Relaxed point defects in TeSe2MgCa2 (Immm)

Each is one defect in a periodic cell, named by the atoms that it adds and removes. Nearby atoms may have rearranged, and its site needn't be the most stable one. Unless it was free, the lattice is the bulk crystal's, which may come from another functional.

One Ca vacancy (Ca31Mg16Se32Te16, charge -2), relaxed in r2SCAN+rVV10:
95
Lattice="8.371 0 -11.8081 8.371 0 11.8081 8.371 -12.554 0" pbc="T T T"
Mg 16.741 -12.41 -8.857
Se 14.553 -10.72 -8.857
Ca 12.621 -8.53 -8.857
Ca 12.604 -4.064 -8.857
Se 10.475 -1.985 -8.857
Ca 14.707 -10.232 -5.987
Ca 18.775 -10.231 -5.987
Mg 14.723 -6.315 -5.964
Te 12.569 -12.532 -5.869
Te 20.912 -12.531 -5.871
Se 12.555 -8.21 -5.901
Mg 10.48 -6.271 -5.902
Se 8.371 -4.331 -5.907
Se 12.568 -4.327 -5.899
Ca 6.269 -2.26 -5.924
Ca 10.472 -2.26 -5.924
Te 8.371 -0.007 -5.905
Se 16.741 -8.173 -5.822
Mg 12.556 -12.529 -2.952
Mg 16.742 -12.526 -2.966
Mg 20.927 -12.529 -2.953
Se 14.653 -10.599 -2.968
Se 18.83 -10.599 -2.968
Ca 8.37 -8.515 -2.953
Ca 12.556 -8.534 -2.952
Ca 16.741 -8.515 -2.952
Te 10.473 -6.257 -2.963
Ca 8.37 -4.01 -2.952
Ca 12.556 -4.001 -2.953
Ca 16.741 -4.01 -2.953
Se 6.286 -1.936 -2.96
Se 10.455 -1.935 -2.96
Se 10.458 -10.599 -2.937
Te 14.638 -6.257 -2.942
Se 14.657 -1.935 -2.945
Se 8.37 -8.173 -0.083
Te 12.542 -12.531 -0.035
Te 16.742 -12.538 -0.009
Te 20.94 -12.532 -0.036
Ca 14.639 -10.284 -0.003
Ca 18.845 -10.283 -0.003
Se 12.558 -8.21 -0.004
Se 16.741 -8.212 0.007
Se 20.926 -8.21 -0.005
Mg 14.632 -6.27 -0.004
Mg 18.851 -6.27 -0.004
Se 4.197 -4.327 -0.007
Se 8.371 -4.292 -0.008
Se 12.544 -4.327 -0.006
Se 16.742 -4.331 0.002
Ca 2.102 -2.26 0.019
Ca 14.64 -2.26 0.019
Ca 6.267 -2.24 0.001
Ca 10.474 -2.24 0.001
Te 16.742 -0.007 0
Ca 10.405 -10.231 0.082
Ca 23.078 -10.232 0.082
Mg 6.352 -6.315 0.058
Mg 10.39 -6.315 0.058
Mg 12.523 -12.537 2.951
Mg 16.742 -12.533 2.952
Mg 20.96 -12.538 2.951
Se 10.558 -10.718 2.951
Se 14.656 -10.602 2.951
Se 18.827 -10.602 2.951
Ca 12.492 -8.53 2.951
Ca 16.742 -8.538 2.951
Te 6.343 -6.311 2.951
Te 10.402 -6.31 2.952
Te 14.646 -6.291 2.951
Te 18.837 -6.292 2.951
Ca 12.51 -4.063 2.951
Ca 8.371 -4.042 2.951
Ca 16.742 -4.024 2.951
Se 14.638 -1.985 2.952
Se 6.279 -1.916 2.951
Se 10.462 -1.916 2.952
Mg 10.39 -6.315 5.845
Te 16.742 -12.538 5.912
Ca 14.639 -10.285 5.905
Ca 18.845 -10.284 5.906
Se 12.558 -8.21 5.907
Se 16.741 -8.212 5.896
Mg 14.632 -6.27 5.906
Se 8.37 -4.292 5.911
Se 12.544 -4.327 5.909
Ca 6.267 -2.24 5.902
Ca 10.474 -2.241 5.902
Te 14.638 -6.256 8.845
Mg 16.742 -12.526 8.869
Se 14.653 -10.599 8.871
Ca 12.556 -8.533 8.855
Te 10.473 -6.257 8.865
Ca 12.556 -4 8.855
Se 10.455 -1.936 8.863
